Relaxed point defects in Ba3Ta2O8 (I41/a)

Each is one defect in a periodic cell, named by the atoms that it adds and removes. Nearby atoms may have rearranged, and its site needn't be the most stable one. Unless it was free, the lattice is the bulk crystal's, which may come from another functional.

Ta in place of one O atom (Ba12O31Ta9, charge +3), loosely relaxed in r2SCAN:
52
Lattice="0 0 -10.0812 -6.4093 6.4093 -5.0406 6.4093 6.4093 -5.0406" pbc="T T T"
O -1.671 10.552 -18.326
O 0.227 12.191 -17.607
Ba 0.021 9.673 -16.358
O 2.535 9.461 -15.233
O -2.714 9.815 -15.212
O -3.798 7.309 -14.766
Ba 1.655 7.133 -14.322
O -0.861 8.068 -14.299
O 0.845 11.221 -14.304
Ta 5.351 5.829 -13.942
Ta -2.618 8.583 -13.762
Ba -4.005 4.792 -13.582
O 4.047 7.009 -12.945
O 0.323 5.691 -12.63
O 2.337 9.248 -12.543
O -2.063 10.085 -12.513
O -2.429 7.012 -12.337
O -1.799 4.091 -12.19
Ba 2.61 4.897 -11.872
O 1.43 2.327 -11.736
Ta -1.223 5.745 -11.568
Ta 3.822 8.395 -11.378
Ba 0.02 9.408 -11.352
Ba -4.798 7.145 -10.944
O 2.646 7.211 -10.413
O -0.308 7.123 -10.16
O 0.401 11.624 -10.217
O -0.524 1.042 -10.037
O -2.823 5.687 -9.931
Ba 0.541 3.091 -9.275
Ba 4.807 5.625 -9.205
Ta -3.861 4.293 -8.795
Ta -1.156 5.732 -8.786
Ta 1.307 7.011 -8.819
O 1.641 8.734 -8.16
O -1.711 4.099 -7.984
O 2.468 5.859 -7.892
Ba -2.774 8.3 -7.925
O 2.136 2.734 -7.493
O -0.246 6.995 -7.508
O -4.018 5.856 -7.208
Ba 3.976 8.002 -6.664
Ta -5.404 6.881 -6.274
Ta 2.642 4.242 -6.241
O -0.93 1.426 -5.705
O 0.961 4.924 -5.727
Ba -1.567 5.788 -5.584
O 3.764 5.557 -5.322
O -2.542 3.448 -5.177
O 2.585 2.99 -4.836
Ba -0.01 3.135 -3.833
O -0.201 0.575 -2.642

Ta in place of one O atom (Ba12O31Ta9, charge +7), loosely relaxed in r2SCAN:
52
Lattice="0 0 -10.0812 -6.4093 6.4093 -5.0406 6.4093 6.4093 -5.0406" pbc="T T T"
O -1.784 10.728 -18.197
O 0.232 12.289 -17.617
Ba -0.023 9.805 -16.379
O 2.431 9.369 -15.403
O -2.813 9.946 -15.119
O -3.766 7.326 -14.993
Ba 1.737 7.062 -14.452
O -0.852 8.165 -14.368
O 0.831 11.205 -14.29
Ta 5.291 5.913 -13.868
Ta -2.582 8.644 -13.79
Ba -4.083 4.827 -13.676
O 3.999 7.115 -12.956
O 0.229 5.704 -12.875
O 2.208 9.203 -12.614
O -2.4 6.859 -12.54
O -1.981 10.029 -12.474
O -1.817 4.04 -12.423
Ta -1.251 5.635 -11.761
Ba 2.486 5.131 -11.739
O 1.184 2.658 -11.496
Ta 3.81 8.461 -11.381
Ba 0.057 9.472 -11.209
Ba -4.771 7.085 -10.836
O 2.44 7.407 -10.407
O -2.653 5.343 -10.167
O 0.343 11.798 -10.23
O -0.112 6.002 -10.046
O -0.593 1.303 -9.927
Ba 0.655 3.352 -9.031
Ba 4.846 5.666 -9.034
Ta -3.962 4.081 -8.92
Ta 1.268 7.058 -8.823
Ta -1.623 5.628 -8.569
O 1.544 8.722 -8.153
O -1.673 3.881 -7.958
O 2.358 5.909 -7.95
O -3.27 5.964 -7.761
O -0.477 6.928 -7.683
Ba -2.873 8.533 -7.461
O 2.262 2.58 -7.431
Ba 3.991 8.028 -6.759
Ta 2.799 4.078 -6.127
Ta -5.546 7.187 -5.978
O 1.072 4.736 -5.822
O -1.061 1.376 -5.589
O 3.842 5.552 -5.374
O -2.607 3.591 -5.328
Ba -1.303 5.793 -5.319
O 2.785 2.867 -4.739
Ba 0.101 3.039 -3.869
O 0.121 0.59 -2.622

Ta in place of one O atom (Ba12O31Ta9, charge -1, atomic moments summing to 1.2 μB), loosely relaxed in r2SCAN:
52
Lattice="0 0 -10.0812 -6.4093 6.4093 -5.0406 6.4093 6.4093 -5.0406" pbc="T T T"
O 0.253 12.132 -17.524
Ba -0.042 9.698 -16.234
O -2.715 9.837 -15.254
O 2.352 9.325 -15.115
O -3.797 7.262 -14.791
Ba 1.417 7.065 -14.184
O -1.008 8.059 -14.216
O 0.782 11.261 -14.249
Ta 5.497 5.778 -13.95
Ta -2.776 8.599 -13.799
Ba -3.938 4.722 -13.541
O 4.15 6.952 -13.074
O -2.321 10.18 -12.608
Ba 2.846 4.363 -12.469
O 0.319 5.279 -12.459
O 2.067 9.18 -12.493
O -2.574 7.284 -12.115
O -1.654 3.743 -11.794
Ta -1.557 5.661 -11.647
Ta 3.851 8.565 -11.552
Ba -0.214 9.67 -11.493
Ta 0.984 6.522 -11.069
Ba -4.932 7.146 -10.883
O 2.643 7.449 -10.279
O 0.571 11.66 -10.197
O -2.853 5.468 -9.982
O -0.264 1.1 -9.934
O 0.053 7.927 -9.742
Ba 0.123 3.541 -9.268
Ba 4.51 5.743 -9.273
Ta -3.896 4.239 -8.765
Ba -2.29 7.755 -8.704
O -1.263 10.33 -8.5
Ta 1.226 7.233 -8.371
O -2.019 3.607 -7.805
O 2.025 8.807 -7.804
O 1.87 2.814 -7.579
O 2.408 5.91 -7.577
O -3.964 5.82 -7.275
O -0.202 7.216 -7.154
Ta 2.515 4.231 -6.265
Ta -5.305 6.937 -6.304
Ba 3.966 7.835 -6.281
O -0.995 1.405 -5.767
Ba -1.697 5.743 -5.816
O 0.829 4.85 -5.634
O 3.804 5.36 -5.239
O -2.519 3.443 -5.141
O 2.535 2.947 -4.86
Ba -0.195 3.066 -3.765
O -0.297 0.501 -2.528
O 1.68 2.184 -1.91

Ta in place of one O atom (Ba12O31Ta9, charge -3), loosely relaxed in r2SCAN:
52
Lattice="0 0 -10.0812 -6.4093 6.4093 -5.0406 6.4093 6.4093 -5.0406" pbc="T T T"
O 0.143 12.085 -17.5
Ba 0.023 9.529 -16.386
O 2.651 9.406 -15.203
O -2.531 9.907 -15.215
O -3.755 7.183 -14.788
O 0.91 11.262 -14.421
O -0.852 8.07 -14.309
Ba 1.665 7.165 -14.211
Ta 5.323 5.734 -13.924
Ta -2.681 8.538 -13.824
Ba -3.903 4.744 -13.362
O 4.118 6.985 -12.947
O 0.193 5.793 -12.684
O 2.089 9.219 -12.583
O -2.206 10.271 -12.648
O -2.366 6.882 -12.3
O 1.607 2.268 -11.781
O -1.638 4.045 -11.805
Ba 2.47 4.861 -11.793
Ba -0.142 9.578 -11.504
Ta 3.75 8.708 -11.414
Ta -1.046 5.799 -11.261
Ba -4.742 7.116 -11.032
O 2.518 7.503 -10.569
O -0.561 7.476 -10.206
O -0.464 0.962 -10.052
O 0.484 11.574 -10.095
O 0.503 5.198 -10.022
O -2.663 5.6 -9.761
Ba 5.009 5.982 -9.715
Ta 1.12 7.018 -8.926
Ba -0.22 3.069 -8.812
Ta -3.789 4.317 -8.812
Ta 2.426 4.64 -8.716
Ba -2.537 7.943 -8.386
O -1.664 10.421 -8.303
O 1.859 8.632 -8.12
O 2.076 2.694 -7.598
O -2.159 3.89 -7.579
O -0.253 7.17 -7.472
O -4.06 5.845 -7.227
Ba 3.926 7.801 -6.737
Ta -5.341 6.937 -6.251
Ta 2.476 4.307 -6.175
O -0.798 1.854 -6.008
Ba -1.512 5.778 -5.838
O 0.894 4.997 -5.331
O 3.748 5.55 -5.258
O -2.548 3.49 -4.919
O 2.357 2.785 -4.838
Ba -0.019 3.186 -3.701
O -0.189 0.551 -2.629

Ta in place of one O atom (Ba12O31Ta9, charge +2, atomic moments summing to 0.8 μB), loosely relaxed in r2SCAN:
52
Lattice="0 0 -10.0812 -6.4093 6.4093 -5.0406 6.4093 6.4093 -5.0406" pbc="T T T"
O 0.208 12.232 -17.596
Ba -0.012 9.639 -16.36
O 2.506 9.43 -15.247
O -2.679 9.817 -15.182
O -3.804 7.317 -14.722
Ba 1.649 7.121 -14.296
O -0.865 8.033 -14.284
O 0.842 11.233 -14.334
Ta 5.365 5.854 -13.962
Ta -2.603 8.582 -13.723
Ba -4.008 4.792 -13.51
O 4.062 7.011 -12.969
O 0.369 5.719 -12.551
O 2.236 9.212 -12.551
O -2.06 10.105 -12.507
O -2.423 7.051 -12.261
O -1.767 4.114 -12.141
Ba 2.663 4.829 -11.911
O 1.535 2.31 -11.783
Ta -1.175 5.768 -11.491
Ta 3.836 8.477 -11.429
Ba 0.002 9.434 -11.271
Ba -4.794 7.147 -10.925
O 2.655 7.242 -10.462
O 0.454 11.665 -10.207
O -0.534 1.046 -10.106
O -0.458 7.233 -10.07
O -2.804 5.631 -9.851
Ba 0.553 3.051 -9.291
Ba 4.796 5.66 -9.234
Ta 1.271 6.994 -8.867
Ta -3.877 4.259 -8.796
Ta -1.071 5.563 -8.716
O -1.606 10.536 -8.329
Ba -2.636 8.203 -8.167
O 1.538 8.767 -8.216
O -1.812 3.899 -7.889
O 2.48 5.873 -7.903
O 2.127 2.755 -7.488
O -0.209 6.931 -7.459
O -4 5.844 -7.215
Ba 3.942 8.006 -6.705
Ta 2.612 4.289 -6.273
Ta -5.366 6.9 -6.311
O -0.922 1.494 -5.732
O 0.924 4.94 -5.737
Ba -1.625 5.808 -5.592
O 3.75 5.581 -5.338
O -2.585 3.455 -5.133
O 2.546 3.04 -4.855
Ba -0.005 3.166 -3.827
O -0.175 0.605 -2.679

Ta in place of one O atom (Ba12O31Ta9, charge +4, atomic moments summing to 0.7 μB), loosely relaxed in r2SCAN:
52
Lattice="0 0 -10.0812 -6.4093 6.4093 -5.0406 6.4093 6.4093 -5.0406" pbc="T T T"
O -1.663 10.545 -18.342
O 0.224 12.181 -17.609
Ba 0.012 9.712 -16.337
O 2.519 9.52 -15.227
O -2.699 9.827 -15.214
O -3.788 7.323 -14.768
Ba 1.666 7.148 -14.34
O -0.856 8.062 -14.296
O 0.776 11.208 -14.253
Ta 5.353 5.83 -13.946
Ta -2.606 8.593 -13.773
Ba -4.005 4.83 -13.612
O 4.044 7.021 -12.962
O 0.337 5.664 -12.677
O 2.265 9.23 -12.527
O -2.072 10.094 -12.517
O -2.409 6.99 -12.331
O -1.822 4.109 -12.219
Ba 2.635 4.908 -11.886
O 1.448 2.328 -11.744
Ta -1.187 5.734 -11.619
Ta 3.833 8.417 -11.401
Ba -0.038 9.393 -11.314
Ba -4.815 7.145 -10.952
O 2.635 7.249 -10.408
O -0.233 6.993 -10.161
O 0.392 11.625 -10.229
O -0.485 1.059 -10.013
O -2.844 5.758 -9.815
Ba 0.603 3.104 -9.313
Ba 4.774 5.657 -9.179
Ta -1.212 5.62 -8.798
Ta 1.335 7.088 -8.818
Ta -3.945 4.283 -8.735
O 1.701 8.74 -8.126
O -1.738 4.012 -7.983
O 2.421 5.879 -7.915
Ba -2.758 8.284 -7.919
O -0.254 6.946 -7.595
O 2.144 2.723 -7.491
O -4.006 5.846 -7.194
Ba 4.006 8.036 -6.603
Ta -5.4 6.883 -6.273
Ta 2.65 4.227 -6.228
O 0.965 4.915 -5.752
O -0.946 1.416 -5.706
Ba -1.534 5.793 -5.575
O 3.77 5.561 -5.334
O -2.538 3.466 -5.201
O 2.596 2.983 -4.828
Ba -0.005 3.116 -3.843
O -0.202 0.59 -2.631

Ta in place of one O atom (Ba12O31Ta9, charge +6, atomic moments summing to 0.7 μB), loosely relaxed in r2SCAN:
52
Lattice="0 0 -10.0812 -6.4093 6.4093 -5.0406 6.4093 6.4093 -5.0406" pbc="T T T"
O -1.765 10.701 -18.193
O 0.251 12.283 -17.628
Ba 0.019 9.785 -16.371
O 2.498 9.403 -15.32
O -2.815 9.943 -15.125
O -3.784 7.331 -14.997
Ba 1.727 7.102 -14.417
O -0.859 8.164 -14.368
O 0.862 11.234 -14.273
Ta 5.288 5.897 -13.856
Ta -2.592 8.645 -13.792
Ba -4.087 4.775 -13.706
O 0.203 5.685 -12.915
O 3.986 7.083 -12.931
O -2.439 6.843 -12.591
O 2.193 9.224 -12.539
O -1.977 10.019 -12.469
O -1.833 4.028 -12.429
Ta -1.28 5.64 -11.786
Ba 2.457 5.118 -11.74
O 1.149 2.667 -11.484
Ta 3.803 8.428 -11.353
Ba 0.016 9.41 -11.153
Ba -4.752 7.069 -10.837
O 2.483 7.372 -10.358
O -2.638 5.401 -10.189
O -0.077 6.109 -10.159
O 0.325 11.783 -10.24
O -0.604 1.29 -9.902
Ba 0.641 3.364 -9.014
Ba 4.866 5.662 -9.036
Ta -3.919 4.135 -8.827
Ta 1.244 6.971 -8.767
Ta -1.49 5.623 -8.64
O 1.607 8.655 -8.108
O -1.716 3.854 -8.045
O 2.387 5.832 -7.913
O -3.202 5.923 -7.755
O -0.553 7.131 -7.743
Ba -2.902 8.504 -7.503
O 2.256 2.589 -7.433
Ba 3.969 8.035 -6.74
Ta 2.772 4.118 -6.148
Ta -5.561 7.196 -5.966
O 1.047 4.772 -5.812
O -1.037 1.35 -5.604
O 3.827 5.558 -5.357
Ba -1.346 5.826 -5.42
O -2.533 3.569 -5.307
O 2.755 2.897 -4.762
Ba 0.069 3.057 -3.895
O 0.109 0.607 -2.612

Ta in place of one O atom (Ba12O31Ta9, charge -2, atomic moments summing to 0.6 μB), loosely relaxed in r2SCAN:
52
Lattice="0 0 -10.0812 -6.4093 6.4093 -5.0406 6.4093 6.4093 -5.0406" pbc="T T T"
O 0.308 12.118 -17.586
Ba -0.064 9.723 -16.208
O -2.746 9.842 -15.247
O 2.322 9.31 -15.079
O -3.784 7.25 -14.809
O 0.78 11.291 -14.257
O -1.019 8.085 -14.204
Ba 1.383 7.087 -14.136
Ta 5.55 5.77 -14.008
Ta -2.796 8.59 -13.804
Ba -3.901 4.667 -13.603
O 4.22 6.962 -13.218
O -2.355 10.177 -12.617
Ba 2.919 4.408 -12.493
O 1.995 9.239 -12.456
O 0.426 5.247 -12.36
O -2.561 7.298 -12.098
O -1.578 3.742 -11.759
Ta -1.496 5.675 -11.686
Ta 3.737 8.417 -11.576
Ba -0.278 9.644 -11.467
Ta 1.058 6.566 -11.023
Ba -4.959 7.121 -10.889
O 0.612 11.657 -10.276
O -0.199 1.114 -9.97
O -2.858 5.457 -10.013
O 2.589 7.576 -10.011
O 0.038 7.907 -9.725
Ba 0.071 3.555 -9.265
Ba 4.456 5.747 -9.225
Ta -3.887 4.244 -8.758
Ba -2.302 7.745 -8.719
O -1.216 10.309 -8.546
Ta 1.237 7.282 -8.333
O -2.076 3.537 -7.859
O 1.843 2.813 -7.585
O 1.958 8.864 -7.647
O 2.386 5.946 -7.514
O -3.93 5.852 -7.312
O -0.239 7.24 -7.149
Ta -5.281 6.963 -6.352
Ta 2.505 4.23 -6.268
Ba 3.969 7.855 -6.218
O -1.088 1.26 -5.789
Ba -1.696 5.706 -5.842
O 0.824 4.852 -5.613
O 3.848 5.32 -5.291
O -2.495 3.405 -5.19
O 2.522 2.941 -4.871
Ba -0.209 3.059 -3.797
O -0.298 0.547 -2.55
O 1.742 2.19 -1.967

Ta in place of one Ba atom (Ba11O32Ta9, charge +3), loosely relaxed in r2SCAN:
52
Lattice="0 0 -10.0812 -6.4093 6.4093 -5.0406 6.4093 6.4093 -5.0406" pbc="T T T"
O 0.196 12.051 -17.573
Ba -0.006 9.608 -16.383
O 2.439 9.418 -15.191
O -2.454 9.807 -15.187
O -3.746 7.273 -14.767
O -0.848 7.905 -14.332
O 0.853 11.323 -14.341
Ba 1.645 7.109 -14.14
Ta 5.287 5.73 -13.862
Ta -2.53 8.489 -13.859
Ba -3.912 4.839 -13.596
O 4.075 6.951 -12.955
O 0.235 5.692 -12.541
O 2.329 9.329 -12.481
O -2.322 9.896 -12.479
O -2.386 6.95 -12.239
O -1.838 4.121 -12.024
Ba 2.515 4.752 -11.679
Ta 3.874 8.419 -11.353
Ta -1.188 5.738 -11.33
Ba 0.004 9.605 -11.339
Ba -4.861 7.105 -11.012
O 2.658 7.225 -10.444
O -0.282 7.283 -10.199
O 0.281 11.935 -10.204
O -0.2 1.673 -9.871
O 0.212 4.728 -9.877
O -2.656 5.537 -9.726
Ba 4.771 5.701 -9.09
Ta 0.005 3.203 -8.821
Ta -3.877 4.326 -8.822
Ta 1.125 7.081 -8.819
Ba -2.497 7.967 -8.548
O 1.709 8.763 -8.346
O -1.708 10.459 -8.345
O 2.343 5.866 -7.913
O 1.535 2.995 -7.77
O -1.525 3.405 -7.771
O -0.191 7.157 -7.492
O -4.021 5.861 -7.203
Ba 3.905 8.06 -6.626
Ta 2.54 4.394 -6.31
Ta -5.215 7.073 -6.289
Ba -1.55 5.715 -5.966
O -0.918 1.359 -5.619
O 0.919 5.039 -5.622
O 3.748 5.589 -5.396
O 2.494 2.966 -5.102
O -2.476 3.434 -5.102
Ba 0.008 3.196 -3.782
O -0.232 0.721 -2.459
O 1.844 2.282 -1.939
